Relaxed surfaces of Zr3AlO (Cmcm)

Miller indices refer to the conventional cell with roughly a = 3.5 Å, b = 11.2 Å, c = 8.8 Å. A slab's termination, or an adsorbate's site, needn't be the most stable one. Unless it was free, the lattice is the bulk crystal's, which may come from another functional.

A (130) slab (10 Al, 10 O and 30 Zr atoms), relaxed in r2SCAN:
50
Lattice="7.6461 0 0 0 8.9073 0 0 0 26.3123" pbc="T T F"
Al 2.145 6.68 7.426
Zr 4.948 6.68 7.94
Zr 7.522 4.884 7.961
Zr 7.522 8.477 7.961
O 5.333 0.025 8.063
O 5.333 4.428 8.063
Zr 3.146 0.389 8.431
Al 0.911 2.227 8.352
Zr 3.146 4.064 8.431
Zr 5.71 2.227 8.57
Al 7.509 6.68 10.096
Zr 2.706 6.68 10.25
Zr 5.361 4.859 10.428
Zr 5.361 8.502 10.428
O 3.077 0.024 10.617
O 3.077 4.43 10.617
Zr 0.812 0.445 10.805
Zr 0.812 4.008 10.805
Zr 3.502 2.227 10.954
Al 6.286 2.227 11.296
Al 5.302 6.68 12.603
Zr 0.493 6.68 12.833
Zr 3.129 4.86 12.879
Zr 3.129 8.501 12.879
O 0.877 0 13.156
O 0.877 4.454 13.156
Zr 6.272 0.406 13.433
Zr 6.272 4.048 13.433
Zr 1.262 2.227 13.479
Al 4.099 2.227 13.71
Al 3.115 6.68 15.016
Zr 5.899 6.68 15.358
Zr 0.943 4.899 15.507
Zr 0.943 8.462 15.507
O 6.324 4.477 15.695
O 6.324 8.884 15.695
Zr 4.04 0.406 15.885
Zr 4.04 4.048 15.885
Zr 6.695 2.227 16.062
Al 1.891 2.227 16.216
Zr 3.69 6.68 17.742
Zr 6.255 4.843 17.881
Zr 6.255 8.518 17.881
Al 0.843 6.68 17.961
O 4.068 4.479 18.249
O 4.068 8.882 18.249
Zr 1.879 0.43 18.351
Zr 4.453 2.227 18.372
Zr 1.879 4.024 18.351
Al 7.255 2.227 18.886

A (010) slab (12 Al, 12 O and 36 Zr atoms), relaxed in r2SCAN:
60
Lattice="6.7826 0 0 0 8.9073 0 0 0 32.1251" pbc="T T F"
O -0.001 4.602 7.764
O -0.001 8.759 7.764
Zr 6.78 6.68 8.037
Zr 3.392 6.68 8.391
Zr 1.624 0.364 8.953
Zr 5.159 0.366 8.954
Zr 1.624 4.09 8.953
Zr 5.159 4.088 8.954
Al 0.003 2.227 10.417
Al 3.388 2.227 10.385
Al 1.557 6.68 10.393
Al 5.225 6.68 10.395
Zr 3.391 4.9 11.644
Zr 3.391 8.461 11.644
Zr 0.001 4.787 11.744
Zr 0.001 8.574 11.744
Zr 1.708 2.227 12.687
Zr 5.074 2.227 12.679
O 1.718 0.004 13.208
O 5.064 0.007 13.207
O 1.718 4.45 13.208
O 5.064 4.446 13.207
Zr 1.692 6.68 13.724
Zr 5.091 6.68 13.712
Zr 3.394 0.408 14.714
Zr 6.779 0.418 14.729
Zr 3.394 4.046 14.714
Zr 6.779 4.036 14.729
Al 3.404 6.68 15.991
Al 6.771 6.68 15.996
Al 1.707 2.227 16.129
Al 5.075 2.227 16.134
Zr 1.699 4.871 17.396
Zr 5.084 4.861 17.411
Zr 1.699 8.489 17.396
Zr 5.084 8.5 17.411
Zr 0.004 2.227 18.401
Zr 3.387 2.227 18.413
O 3.414 4.461 18.918
O 6.76 4.458 18.917
O 3.414 8.9 18.918
O 6.76 8.903 18.917
Zr 3.404 6.68 19.446
Zr 6.77 6.68 19.439
Zr 1.695 0.334 20.381
Zr 1.695 4.12 20.381
Zr 5.088 0.447 20.481
Zr 5.088 4.007 20.481
Al 0.139 2.227 21.732
Al 3.253 2.227 21.73
Al 1.693 6.68 21.708
Al 5.09 6.68 21.74
Zr 0.072 4.817 23.172
Zr 3.32 4.819 23.171
Zr 0.072 8.544 23.172
Zr 3.32 8.542 23.171
Zr 5.086 2.227 23.734
Zr 1.698 2.227 24.088
O 1.696 0.148 24.361
O 1.696 4.306 24.361

A (001) slab (4 Al, 4 O and 12 Zr atoms), relaxed in r2SCAN with the first 10 atoms held:
20
Lattice="3.3913 0 0 1.6957 5.7084 0 0 0 30.9965" pbc="T T F"
Zr 1.696 1.514 11.954
O 0 0 12.362
Zr 3.391 4.194 12.771
Zr 3.391 0.527 14.589
Al 1.696 2.793 14.589
Zr 3.391 4.194 16.407
O 0 0 16.816
Zr 1.696 1.514 17.225
Al 3.391 2.915 19.043
Zr 1.696 5.181 19.043
Zr 3.391 4.218 7.633
O 1.696 5.697 7.806
Zr 1.696 1.505 8.28
Al 3.391 2.884 10.126
Zr 1.696 5.198 10.111
Zr 1.696 1.505 20.865
O 1.696 5.7 21.249
Zr 3.391 4.163 21.692
Zr 3.391 0.544 23.4
Al 1.696 2.859 23.634

A (131) slab (10 Al, 10 O and 30 Zr atoms), relaxed in r2SCAN with the first 20 atoms held:
50
Lattice="7.6461 0 0 2.2563 9.2602 0 0 0 26.591" pbc="T T F"
Zr 7.648 7.553 11.064
O 5.39 7.876 11.424
Zr 3.131 8.198 11.785
Zr 3.527 0.662 12.371
Zr 5.392 3.363 12.505
Al 6.347 0.595 12.603
O 3.134 2.899 12.642
Al 7.566 5.203 12.681
Zr 0.875 2.436 12.779
Zr 2.74 5.137 12.913
Zr 5.392 6.861 13.499
O 3.134 7.183 13.86
Zr 8.521 7.506 14.22
Zr 3.527 9.229 14.806
Zr 3.136 2.671 14.94
Al 6.347 9.163 15.038
O 0.877 2.207 15.077
Al 5.31 4.511 15.116
Zr 6.265 1.743 15.214
Zr 8.13 4.445 15.349
Al 3.325 2.067 7.64
Zr 8.143 2.132 7.715
O 7.641 4.298 7.702
Al 4.447 6.639 7.714
Zr 2.227 4.716 7.754
Zr 5.422 3.938 8.063
Zr 7.251 6.455 8.188
Zr 2.21 8.231 8.689
O 7.621 8.479 8.984
Zr 5.381 8.905 9.349
Zr 5.76 1.292 9.754
Zr 7.623 4.024 10.118
Al 0.924 1.243 10.233
O 5.357 3.584 10.238
Zr 3.11 3.118 10.301
Al 2.144 5.892 10.27
Zr 4.988 5.853 10.474
Zr 3.157 6.14 16.029
O 8.562 6.491 16.282
Zr 6.243 6.864 16.701
Zr 8.919 8.563 17.166
Zr 0.816 2.006 17.294
Al 4.054 8.526 17.524
Zr 4.059 1.054 17.569
O 6.266 1.462 17.588
Zr 5.896 3.681 17.646
Al 3.041 3.738 17.853
Zr 8.393 5.49 18.216
O 6.24 5.554 18.644
Zr 4.226 6.079 18.873
